Relaxed structures from a DFT study of interstitial H at the perfect basal screw dislocation in AlN (P63mc)

They can include metastable forms and reference structures, such as a clean host or a free molecule. Learned potentials proposed many of the starting structures, and made any amorphous part.

The defect in the dipole's cell (Al288HN288, charge -1), relaxed in r2SCAN:
577
Lattice="16.2484 -14.9327 1.5532 16.1962 14.9327 -1.5536 0 0 12.4276" pbc="T T T"
N 22.73 7.162 -0.733
Al 10.13 7.75 -0.576
Al 20.937 7.751 -0.515
N 20.938 9.656 -0.481
N 20.932 4.715 -0.416
Al 11.941 5.276 -0.375
N 11.927 7.17 -0.426
N 17.321 7.183 -0.378
Al 15.527 7.768 -0.36
N 15.527 9.664 -0.361
Al 11.924 10.245 -0.436
Al 17.323 10.251 -0.364
N 15.535 4.691 -0.276
Al 17.329 5.286 -0.298
N 17.317 12.148 -0.297
Al 15.522 12.738 -0.267
N 11.925 2.187 -0.15
N 17.315 2.199 -0.105
Al 15.531 2.792 -0.117
N 15.563 -0.295 0.142
Al 17.353 0.302 0.136
N 25.533 2.191 0.126
Al 29.047 2.788 0.138
Al 11.96 0.286 0.168
N 3.772 2.192 0.182
N 17.358 -2.782 0.332
Al 15.568 -2.192 0.287
N 20.999 -0.299 0.289
Al 23.71 2.633 0.348
N 11.968 -2.795 0.358
N 10.2 -0.312 0.351
Al 10.178 -2.199 0.493
Al 20.976 -2.193 0.466
Al 7.442 2.781 0.527
Al 25.439 5.244 0.501
N 10.171 -5.264 0.598
N 7.439 4.675 0.599
Al 22.764 -4.685 0.692
N 22.76 -2.796 0.722
Al 22.824 0.257 0.671
N 23.661 4.579 0.782
Al 23.643 7.741 0.802
Al 6.535 -4.684 0.897
N 6.522 -2.782 0.941
N 26.383 -5.291 0.963
Al 9.225 5.262 0.969
N 9.215 7.158 0.964
Al 26.375 -2.195 1.092
Al 20.03 5.267 1.145
N 20.021 7.171 1.058
Al 12.831 7.762 1.133
N 12.832 9.655 1.123
Al 20.027 10.238 1.093
N 28.173 -2.794 1.208
Al 4.73 -2.209 1.157
N 26.379 -0.303 1.239
N 9.176 2.179 1.246
N 12.845 4.682 1.204
N 14.626 7.176 1.195
Al 18.23 7.762 1.164
N 18.229 9.661 1.177
Al 14.624 10.25 1.194
Al 6.479 0.315 1.294
N 18.231 4.693 1.26
Al 14.636 5.28 1.261
N 14.623 12.145 1.271
Al 18.223 12.732 1.263
N 4.718 -0.311 1.364
N 31.77 -0.297 1.426
Al 28.148 0.295 1.396
N 20.036 2.197 1.362
Al 12.839 2.788 1.388
Al 18.242 2.791 1.408
Al 1.113 0.296 1.451
N 14.624 2.194 1.452
N 14.648 -12.737 1.649
Al 18.24 -12.14 1.691
N 12.876 -0.303 1.736
N 18.26 -0.294 1.72
Al 14.657 0.295 1.674
N 28.127 2.195 1.677
N 18.258 -10.241 1.838
Al 14.664 -9.654 1.831
Al 20.059 0.302 1.769
Al 4.681 2.8 1.78
Al 26.311 2.78 1.792
N 12.873 -10.245 1.87
Al 20.049 -9.646 1.938
N 14.663 -7.757 1.908
Al 18.256 -7.166 1.945
N 18.259 -5.274 1.947
Al 14.666 -4.681 1.921
N 14.665 -2.787 1.854
Al 12.872 -2.199 1.886
Al 18.266 -2.193 1.88
Al 9.223 0.266 1.897
N 6.434 2.166 1.942
N 20.05 -7.755 2.043
Al 12.869 -7.167 1.963
N 12.873 -5.274 1.986
Al 20.057 -4.691 2.039
N 20.047 -2.806 2.003
N 26.361 4.676 2.025
N 9.243 -7.774 2.11
N 9.239 -2.782 2.088
H 22.789 1.917 2.109
Al 6.505 5.263 2.143
Al 9.249 -4.684 2.164
Al 23.668 -7.181 2.274
N 23.675 -5.283 2.272
Al 23.681 -2.258 2.324
N 23.707 -0.411 2.303
N 7.457 -5.281 2.421
Al 22.746 5.185 2.398
N 22.738 7.119 2.37
Al 25.477 -4.707 2.509
Al 7.455 -2.197 2.482
Al 10.13 7.748 2.536
N 25.478 -2.825 2.609
N 10.155 4.674 2.568
Al 20.945 7.738 2.587
N 20.944 9.646 2.624
N 3.819 -2.795 2.71
N 7.502 -0.303 2.7
N 20.932 4.678 2.709
Al 11.942 5.275 2.732
N 11.928 7.169 2.681
N 17.321 7.178 2.726
Al 15.528 7.766 2.745
N 15.528 9.662 2.745
Al 11.927 10.24 2.672
Al 17.324 10.249 2.739
Al 29.074 -2.197 2.786
Al 25.407 0.27 2.813
Al 10.152 2.788 2.788
N 15.533 4.689 2.83
Al 17.327 5.281 2.805
N 17.319 12.146 2.808
Al 15.524 12.737 2.838
N 29.079 -0.301 2.929
N 2.023 -0.301 2.977
Al 3.805 0.302 2.966
Al 30.86 0.294 2.996
N 11.927 2.186 2.955
N 17.317 2.2 2.997
Al 15.531 2.79 2.984
Al 20.813 2.787 2.958
N 22.439 1.976 3.118
N 17.34 -12.739 3.218
Al 15.55 -12.144 3.219
N 15.561 -0.295 3.248
Al 17.351 0.301 3.242
Al 29.047 2.789 3.236
Al 11.961 0.286 3.273
N 3.772 2.192 3.288
N 15.565 -10.246 3.369
Al 11.955 -9.66 3.445
Al 17.355 -9.65 3.399
N 17.357 -2.784 3.439
Al 15.567 -2.192 3.393
N 20.894 -0.375 3.416
N 25.377 2.18 3.369
N 20.957 -10.236 3.492
N 11.956 -7.758 3.516
N 17.356 -7.756 3.488
Al 15.563 -7.165 3.465
N 15.566 -5.271 3.476
Al 11.963 -4.691 3.544
Al 17.361 -4.678 3.492
N 11.966 -2.798 3.464
N 10.2 -0.312 3.456
Al 20.958 -7.171 3.619
N 20.96 -5.277 3.619
Al 10.178 -2.198 3.598
Al 20.937 -2.241 3.582
Al 7.443 2.782 3.634
Al 25.446 5.265 3.627
Al 10.156 -7.179 3.653
N 10.166 -5.276 3.697
Al 22.667 0.19 3.713
N 7.439 4.675 3.706
N 22.752 -7.773 3.801
Al 22.758 -4.699 3.815
N 22.736 -2.813 3.854
Al 23.644 7.745 3.902
Al 6.537 -4.684 4
N 6.522 -2.783 4.045
N 23.664 4.67 3.972
N 26.385 -5.294 4.078
Al 9.225 5.261 4.077
N 9.215 7.156 4.073
Al 26.383 -2.205 4.197
Al 23.662 2.776 4.155
N 20.019 7.183 4.162
Al 12.832 7.762 4.241
N 12.834 9.655 4.231
Al 20.026 10.24 4.195
N 28.178 -2.8 4.316
Al 4.731 -2.209 4.262
N 26.399 -0.316 4.342
N 12.844 4.683 4.312
Al 20.018 5.29 4.26
N 14.627 7.176 4.301
Al 18.225 7.766 4.268
N 18.227 9.662 4.283
Al 14.626 10.25 4.3
Al 6.48 0.316 4.401
N 9.177 2.179 4.352
N 18.22 4.703 4.371
Al 14.635 5.28 4.368
N 14.626 12.145 4.377
Al 18.224 12.732 4.368
N 4.72 -0.311 4.469
N 31.774 -0.297 4.53
Al 28.163 0.286 4.497
N 19.92 2.192 4.541
Al 12.838 2.789 4.494
Al 1.116 0.296 4.556
N 14.624 2.196 4.558
Al 18.176 2.802 4.551
N 14.646 -12.738 4.752
Al 18.241 -12.139 4.796
N 12.875 -0.302 4.842
N 18.226 -0.301 4.841
Al 14.656 0.296 4.782
N 28.154 2.19 4.78
N 18.259 -10.241 4.944
Al 14.661 -9.653 4.934
Al 20.006 0.304 4.893
Al 4.682 2.8 4.886
Al 26.379 2.799 4.901
N 12.87 -10.245 4.973
Al 20.049 -9.645 5.047
N 14.66 -7.756 5.013
Al 14.665 -4.681 5.027
N 14.665 -2.786 4.96
Al 12.872 -2.198 4.99
Al 18.253 -2.193 4.996
Al 9.223 0.267 5.003
N 6.434 2.166 5.049
Al 12.865 -7.167 5.063
Al 18.257 -7.162 5.053
N 12.871 -5.273 5.089
N 18.258 -5.27 5.057
N 20.037 -2.794 5.145
N 26.387 4.694 5.133
N 9.247 -7.761 5.222
N 20.05 -7.753 5.154
Al 20.055 -4.683 5.163
N 9.24 -2.78 5.192
Al 9.25 -4.683 5.264
N 23.698 -0.314 5.335
Al 6.505 5.263 5.25
Al 23.67 -7.181 5.386
N 23.677 -5.286 5.385
Al 23.675 -2.197 5.423
N 7.457 -5.278 5.521
Al 22.723 5.288 5.531
N 22.727 7.188 5.483
Al 25.471 -4.694 5.616
Al 7.456 -2.196 5.587
Al 10.129 7.755 5.642
N 25.466 -2.802 5.713
N 10.155 4.673 5.676
Al 20.931 7.765 5.698
N 20.937 9.665 5.733
N 3.819 -2.793 5.813
N 7.503 -0.303 5.805
N 22.653 2.206 5.77
N 20.929 4.721 5.811
Al 11.94 5.277 5.839
N 11.927 7.171 5.788
N 17.319 7.186 5.834
Al 11.926 10.244 5.778
Al 17.323 10.251 5.846
Al 29.079 -2.198 5.892
Al 25.436 0.285 5.894
Al 10.151 2.788 5.896
N 15.529 4.694 5.939
Al 17.322 5.292 5.918
Al 15.525 7.769 5.852
N 15.528 9.664 5.852
N 17.32 12.148 5.914
Al 15.526 12.738 5.944
N 29.089 -0.301 6.033
Al 20.907 2.811 5.999
N 2.024 -0.301 6.082
Al 3.806 0.303 6.072
Al 30.869 0.295 6.101
N 11.926 2.187 6.062
N 17.288 2.204 6.128
Al 15.513 2.795 6.102
N 17.342 -12.739 6.323
Al 15.554 -12.142 6.321
Al 29.07 2.796 6.34
N 15.551 -0.295 6.361
Al 11.961 0.286 6.38
Al 17.336 0.307 6.362
N 3.773 2.193 6.394
N 25.417 2.216 6.439
N 15.567 -10.244 6.472
Al 17.357 -9.647 6.504
Al 15.562 -2.191 6.503
N 20.958 -0.275 6.507
N 20.958 -10.236 6.598
Al 11.973 -9.644 6.551
N 17.356 -7.753 6.595
N 11.962 -7.746 6.623
Al 15.563 -7.162 6.569
N 15.565 -5.268 6.582
Al 11.967 -4.684 6.648
Al 17.36 -4.673 6.602
N 11.968 -2.793 6.57
N 17.351 -2.78 6.555
N 10.2 -0.31 6.562
Al 20.963 -7.165 6.728
N 20.97 -5.27 6.729
Al 10.179 -2.196 6.702
Al 20.97 -2.172 6.69
Al 7.442 2.782 6.742
Al 25.473 5.317 6.725
Al 10.166 -7.155 6.755
N 10.17 -5.259 6.8
Al 22.715 0.426 6.764
N 7.439 4.674 6.813
N 22.753 -7.775 6.909
Al 22.764 -4.671 6.919
N 22.752 -2.778 6.952
Al 23.652 7.782 7.011
Al 6.536 -4.679 7.103
N 6.522 -2.778 7.149
Al 23.684 2.883 7.075
N 23.691 4.766 7.054
N 26.383 -5.285 7.182
Al 9.225 5.263 7.183
N 9.215 7.159 7.179
Al 26.384 -2.192 7.301
N 20.014 7.194 7.271
Al 12.83 7.765 7.348
N 12.833 9.658 7.337
Al 20.021 10.252 7.304
N 28.178 -2.795 7.421
Al 4.73 -2.208 7.367
N 26.407 -0.298 7.429
N 12.841 4.685 7.419
Al 20.016 5.296 7.367
N 14.625 7.18 7.409
Al 18.221 7.773 7.377
N 18.224 9.669 7.391
Al 14.625 10.252 7.408
Al 6.48 0.316 7.508
N 9.177 2.179 7.46
N 18.222 4.708 7.477
Al 14.631 5.284 7.477
N 14.627 12.147 7.483
Al 18.221 12.735 7.476
N 4.719 -0.31 7.576
N 31.778 -0.297 7.637
Al 28.174 0.293 7.598
N 19.979 2.223 7.604
Al 12.831 2.791 7.604
Al 18.211 2.806 7.645
Al 1.118 0.297 7.662
N 14.612 2.197 7.671
N 14.66 -12.737 7.857
Al 18.243 -12.138 7.901
N 18.254 -0.286 7.943
Al 14.651 0.298 7.893
N 28.171 2.198 7.875
N 18.26 -10.24 8.05
Al 14.672 -9.648 8.04
N 12.872 -0.301 7.952
Al 20.041 0.341 8.001
Al 4.681 2.8 7.993
Al 26.402 2.821 7.982
N 12.884 -10.239 8.076
N 14.665 -7.751 8.12
Al 14.667 -4.677 8.134
N 14.663 -2.784 8.07
Al 12.871 -2.195 8.099
Al 18.265 -2.182 8.1
Al 9.223 0.265 8.111
Al 20.05 -9.643 8.152
Al 12.872 -7.157 8.17
Al 18.261 -7.157 8.159
N 12.873 -5.266 8.196
N 18.267 -5.262 8.162
N 20.056 -2.764 8.24
N 6.433 2.166 8.156
N 26.404 4.715 8.223
N 20.051 -7.753 8.259
N 9.259 -7.721 8.325
Al 20.064 -4.662 8.264
N 9.242 -2.771 8.298
Al 9.255 -4.67 8.371
N 23.713 -0.268 8.447
Al 6.505 5.264 8.356
Al 23.67 -7.175 8.49
N 23.679 -5.279 8.485
Al 23.676 -2.149 8.526
N 7.462 -5.25 8.63
N 22.696 2.226 8.568
Al 22.73 5.343 8.61
N 22.723 7.229 8.581
Al 25.469 -4.68 8.72
Al 7.455 -2.197 8.695
Al 10.129 7.757 8.747
N 25.467 -2.788 8.815
N 10.154 4.673 8.782
Al 20.925 7.78 8.805
N 20.932 9.676 8.84
N 3.817 -2.785 8.921
N 7.501 -0.303 8.913
N 20.948 4.739 8.915
Al 11.94 5.278 8.947
N 11.926 7.173 8.895
N 17.318 7.188 8.941
Al 11.926 10.247 8.884
Al 29.08 -2.195 8.998
Al 25.447 0.302 8.985
Al 10.149 2.788 9.004
N 15.529 4.694 9.044
Al 17.321 5.292 9.022
Al 15.524 7.771 8.961
N 15.526 9.666 8.96
Al 17.321 10.254 8.955
N 17.317 12.151 9.023
N 29.093 -0.298 9.135
Al 20.972 2.825 9.076
Al 15.522 12.739 9.053
N 2.021 -0.298 9.192
Al 3.804 0.302 9.18
Al 30.872 0.297 9.207
N 11.923 2.187 9.172
N 17.297 2.205 9.217
Al 15.52 2.796 9.203
N 17.348 -12.738 9.429
Al 15.563 -12.14 9.427
Al 29.082 2.8 9.442
N 15.56 -0.293 9.465
Al 11.959 0.286 9.49
Al 17.349 0.31 9.463
N 3.772 2.193 9.502
N 25.452 2.229 9.5
N 15.572 -10.241 9.579
Al 17.361 -9.645 9.61
Al 15.567 -2.189 9.609
N 20.99 -0.254 9.611
N 20.957 -10.236 9.704
Al 11.989 -9.633 9.654
N 17.359 -7.75 9.7
N 11.971 -7.737 9.728
Al 15.566 -7.16 9.677
N 15.568 -5.266 9.689
Al 17.363 -4.672 9.706
N 11.97 -2.789 9.678
N 17.357 -2.778 9.655
N 10.199 -0.31 9.673
Al 20.963 -7.164 9.831
N 20.971 -5.269 9.829
Al 11.972 -4.678 9.758
Al 10.179 -2.196 9.813
Al 20.986 -2.155 9.792
Al 7.441 2.781 9.849
Al 25.498 5.343 9.814
Al 10.178 -7.135 9.863
N 10.174 -5.245 9.908
Al 22.743 0.48 9.926
Al 23.72 2.957 9.902
N 7.438 4.674 9.919
N 22.753 -7.773 10.013
Al 22.765 -4.669 10.016
N 22.758 -2.779 10.046
N 23.723 4.817 10.09
Al 23.652 7.764 10.127
Al 6.536 -4.679 10.217
N 26.383 -5.282 10.284
N 6.522 -2.777 10.26
Al 9.224 5.262 10.289
N 9.215 7.158 10.283
Al 26.386 -2.186 10.403
N 20.015 7.194 10.377
N 12.832 9.658 10.444
Al 20.022 10.247 10.416
N 28.179 -2.793 10.526
Al 4.73 -2.208 10.477
N 26.416 -0.294 10.526
N 12.844 4.684 10.526
Al 20.018 5.296 10.467
N 14.626 7.179 10.517
Al 12.831 7.765 10.455
Al 18.222 7.771 10.486
N 18.224 9.668 10.499
Al 14.623 10.253 10.516
Al 6.479 0.314 10.616
N 9.175 2.18 10.568
N 18.222 4.707 10.579
Al 14.635 5.282 10.584
N 14.622 12.149 10.592
Al 18.221 12.734 10.585
N 4.718 -0.31 10.684
N 31.771 -0.295 10.748
Al 28.18 0.299 10.7
N 19.955 2.198 10.666
Al 12.837 2.789 10.711
Al 18.209 2.805 10.736
Al 1.113 0.297 10.773
N 14.622 2.197 10.777
N 14.669 -12.736 10.961
Al 18.241 -12.139 11.011
N 18.26 -0.296 11.046
Al 14.656 0.297 10.998
N 28.189 2.2 10.968
Al 14.675 -9.647 11.149
N 12.876 -0.301 11.059
Al 20.048 0.324 11.098
Al 4.68 2.799 11.1
Al 26.419 2.82 11.054
N 12.887 -10.234 11.182
N 18.259 -10.24 11.158
N 14.668 -7.751 11.227
Al 14.668 -4.678 11.242
N 14.665 -2.784 11.175
Al 12.873 -2.196 11.208
Al 18.268 -2.189 11.203
Al 9.222 0.266 11.219
N 22.643 2.375 11.248
Al 20.049 -9.645 11.258
Al 12.874 -7.158 11.281
Al 18.26 -7.159 11.266
N 12.874 -5.267 11.305
N 18.266 -5.264 11.268
N 20.058 -2.774 11.331
N 6.433 2.165 11.264
N 26.395 4.71 11.321
N 20.051 -7.754 11.363
N 9.27 -7.703 11.425
Al 20.064 -4.669 11.362
N 9.241 -2.778 11.409
Al 9.254 -4.68 11.485
N 23.738 -0.304 11.543
Al 6.505 5.263 11.463
Al 23.67 -7.177 11.593
N 23.68 -5.281 11.587
Al 23.686 -2.179 11.616
N 7.459 -5.261 11.744
Al 22.737 5.241 11.703
Al 25.473 -4.686 11.825
Al 7.455 -2.199 11.804
N 25.475 -2.796 11.921
N 10.154 4.674 11.889
N 3.817 -2.788 12.032
N 7.501 -0.304 12.022
Al 29.072 -2.193 12.108
Al 25.468 0.296 12.088
Al 10.151 2.789 12.11
Al 20.991 2.802 12.083
N 2.021 -0.299 12.299
N 29.075 -0.295 12.253
Al 3.804 0.302 12.288
Al 30.859 0.296 12.32
N 17.342 -12.737 12.539
Al 15.553 -12.143 12.542
N 15.567 -10.244 12.69
Al 17.357 -9.649 12.719
N 20.957 -10.236 12.812
Al 11.983 -9.64 12.765
N 17.358 -7.755 12.806
N 11.969 -7.744 12.838
Al 15.564 -7.163 12.786
N 15.567 -5.269 12.797
Al 17.362 -4.676 12.813
Al 20.962 -7.171 12.936
N 20.969 -5.278 12.931
Al 11.968 -4.687 12.868
Al 10.169 -7.162 12.984
N 22.754 -7.774 13.119
